Relaxed structures: Cmcm VB(111) on P63/mmc AuSn(10-10)

4 cells of VB(111) on 3 of AuSn(10-10), with [1-10] along [1-210]; the film is strained by +2.3% and +1.3% in the plane and −0.4% along its normal. The learned potential PET-MAD placed the film on the substrate, for up to three pairs of terminations. DFT then relaxed up to 6 Å on each side of the interface, with the rest of the substrate held and the rest of the film rigid, and the same atoms of each slab alone.

The interface (24 Au, 48 B, 24 Sn and 48 V atoms), relaxed in r2SCAN+rVV10:
144
Lattice="4.3343 0 0 0 16.7565 0 0 0 40.32" pbc="T T F"
Sn 0.019 1.395 7.264
Sn 0.019 6.981 7.264
Sn 0.019 12.566 7.264
Au 2.187 2.8 8.407
Au 2.185 5.575 8.414
Au 2.187 8.386 8.407
Au 2.185 11.161 8.414
Au 2.187 13.971 8.407
Au 2.185 16.746 8.414
Sn 0.018 4.188 9.52
Sn 0.018 9.774 9.52
Sn 0.018 15.359 9.52
Sn 2.168 1.397 10.903
Sn 2.168 6.983 10.903
Sn 2.168 12.568 10.903
Au 0 0 12.062
Au 0 2.793 12.062
Au 0 5.585 12.062
Au 0 8.378 12.062
Au 0 11.171 12.062
Au 0 13.964 12.062
Sn 2.167 4.189 13.313
Sn 2.167 9.775 13.313
Sn 2.167 15.36 13.313
Sn 0 1.396 14.564
Sn 0 6.982 14.564
Sn 0 12.567 14.564
Au 2.174 8.328 15.741
Au 2.039 5.486 15.759
Au 2.227 11.191 15.758
Au 2.133 13.981 15.795
Au 2.08 0.047 15.893
Au 2.336 2.789 15.923
Sn 0.05 9.798 16.831
Sn 4.279 15.416 16.955
Sn 0.117 4.024 17.399
Sn 2.682 6.701 18.09
Sn 1.641 12.409 18.25
Sn 2.367 1.354 18.497
Au 3.852 8.853 19.237
Au 3.897 13.965 19.175
Au 0.933 2.96 20.209
Au 0.968 6.66 20.241
Sn 1.789 15.374 20.231
Au 3.17 11.636 20.376
Sn 3.042 4.718 20.507
Au 3.986 0.521 20.638
Sn 1.679 9.41 20.635
B 1.843 3.2 22.282
B 0.728 7.418 22.302
B 4.106 11.651 22.318
B 2.948 15.775 22.306
V 1.787 0.978 22.407
V 3.946 9.401 22.421
V 2.919 13.56 22.399
V 0.697 5.132 22.455
V 4.009 2.643 22.826
V 2.928 6.839 22.818
V 0.78 15.228 22.848
V 1.891 11.068 22.884
B 0.703 12.989 22.917
B 3.905 0.393 22.958
B 2.812 4.561 22.95
B 1.74 8.76 22.951
B 2.975 1.241 24.258
B 1.898 5.429 24.26
B 0.821 9.63 24.256
B 4.08 13.81 24.257
V 1.792 3.158 24.441
V 0.707 7.358 24.441
V 2.885 15.737 24.441
V 3.975 11.554 24.453
V 0.782 0.66 24.819
V 4.029 4.842 24.818
V 2.954 9.037 24.822
V 1.876 13.233 24.835
B 3.925 2.579 25.008
B 2.844 6.769 25.002
B 1.767 10.963 25.028
B 0.687 15.151 25.014
B 2.995 3.425 26.294
B 1.915 7.617 26.291
B 0.837 11.808 26.299
B 4.085 15.997 26.294
V 2.891 1.163 26.466
V 1.808 5.353 26.47
V 0.727 9.541 26.472
V 3.977 13.734 26.469
V 0.793 2.837 26.862
V 4.046 7.026 26.86
V 2.966 11.219 26.869
V 1.882 15.407 26.87
B 0.7 0.581 27.046
B 3.95 4.77 27.046
B 2.867 8.959 27.046
B 1.783 13.148 27.046
B 4.091 1.418 28.324
B 3.007 5.607 28.324
B 1.924 9.796 28.324
B 0.84 13.985 28.324
V 2.907 3.338 28.498
V 1.823 7.527 28.498
V 0.74 11.716 28.498
V 3.99 15.905 28.498
V 1.891 0.836 28.898
V 0.808 5.025 28.898
V 4.059 9.214 28.898
V 2.975 13.403 28.898
B 0.703 2.759 29.071
B 3.954 6.949 29.071
B 2.87 11.138 29.071
B 1.786 15.327 29.071
B 4.104 3.601 30.353
B 3.021 7.79 30.353
B 1.937 11.979 30.353
B 0.854 16.169 30.353
V 3.998 1.336 30.548
V 2.914 5.525 30.548
V 1.83 9.714 30.548
V 0.747 13.903 30.548
V 1.908 3.02 30.914
V 0.824 7.209 30.914
V 4.075 11.398 30.914
V 2.992 15.587 30.914
B 1.786 0.757 31.11
B 0.703 4.946 31.11
B 3.953 9.135 31.11
B 2.87 13.324 31.11
B 0.893 1.605 32.509
V 4.013 3.511 32.521
B 4.144 5.794 32.509
V 2.929 7.7 32.521
B 3.061 9.983 32.509
V 1.846 11.889 32.521
B 1.977 14.172 32.509
V 0.762 16.078 32.521
V 2.994 0.989 32.87
V 1.911 5.178 32.87
V 0.827 9.367 32.87
V 4.078 13.557 32.87
B 1.883 2.976 33.089
B 0.8 7.165 33.089
B 4.051 11.354 33.089
B 2.967 15.543 33.089

The strained slab of Cmcm VB(111) alone (48 B and 48 V atoms), relaxed in r2SCAN+rVV10:
96
Lattice="4.3343 0 0 0 16.7565 0 0 0 24" pbc="T T F"
B 1.829 3.227 6.601
B 0.745 7.416 6.601
B 3.996 11.606 6.601
B 2.912 15.795 6.601
V 1.792 1.019 6.775
V 0.709 5.208 6.775
V 3.959 9.398 6.775
V 2.876 13.587 6.775
B 3.903 0.411 7.154
V 4.016 2.68 7.172
B 2.819 4.6 7.154
V 2.933 6.87 7.172
B 1.736 8.789 7.154
V 1.849 11.059 7.172
B 0.652 12.978 7.154
V 0.766 15.248 7.172
B 2.989 1.25 8.57
B 1.905 5.439 8.57
B 0.822 9.629 8.57
B 4.072 13.818 8.57
V 1.789 3.176 8.763
V 0.706 7.365 8.763
V 3.956 11.555 8.763
V 2.873 15.744 8.763
V 0.774 0.674 9.128
V 4.024 4.864 9.128
V 2.941 9.053 9.128
V 1.857 13.242 9.128
B 3.921 2.594 9.334
B 2.837 6.784 9.334
B 1.754 10.973 9.334
B 0.67 15.162 9.334
B 2.99 3.439 10.612
B 1.906 7.628 10.612
B 0.823 11.817 10.612
B 4.074 16.006 10.612
V 2.883 1.172 10.786
V 1.799 5.361 10.786
V 0.716 9.55 10.786
V 3.966 13.739 10.786
V 0.785 2.851 11.181
V 4.036 7.04 11.181
V 2.952 11.23 11.181
V 1.869 15.419 11.181
B 0.69 0.593 11.362
B 3.941 4.782 11.362
B 2.857 8.971 11.362
B 1.774 13.16 11.362
B 4.082 1.43 12.64
B 2.998 5.619 12.64
B 1.915 9.808 12.64
B 0.831 13.997 12.64
V 2.897 3.35 12.814
V 1.814 7.539 12.814
V 0.73 11.728 12.814
V 3.981 15.917 12.814
V 1.882 0.848 13.214
V 0.799 5.037 13.214
V 4.05 9.226 13.214
V 2.966 13.415 13.214
B 0.694 2.771 13.387
B 3.944 6.96 13.387
B 2.861 11.15 13.387
B 1.777 15.339 13.387
B 4.095 3.613 14.669
B 3.012 7.802 14.669
B 1.928 11.991 14.669
B 0.844 16.18 14.669
V 3.988 1.348 14.864
V 2.905 5.537 14.864
V 1.821 9.726 14.864
V 0.738 13.915 14.864
V 1.899 3.032 15.23
V 0.815 7.221 15.23
V 4.066 11.41 15.23
V 2.982 15.599 15.23
B 1.777 0.769 15.426
B 0.694 4.958 15.426
B 3.944 9.147 15.426
B 2.861 13.336 15.426
B 0.884 1.617 16.825
V 4.004 3.523 16.837
B 4.135 5.806 16.825
V 2.92 7.712 16.837
B 3.051 9.995 16.825
V 1.837 11.901 16.837
B 1.968 14.184 16.825
V 0.753 16.09 16.837
V 2.985 1.001 17.186
V 1.902 5.19 17.186
V 0.818 9.379 17.186
V 4.069 13.569 17.186
B 1.874 2.988 17.404
B 0.791 7.177 17.404
B 4.041 11.366 17.404
B 2.958 15.555 17.404
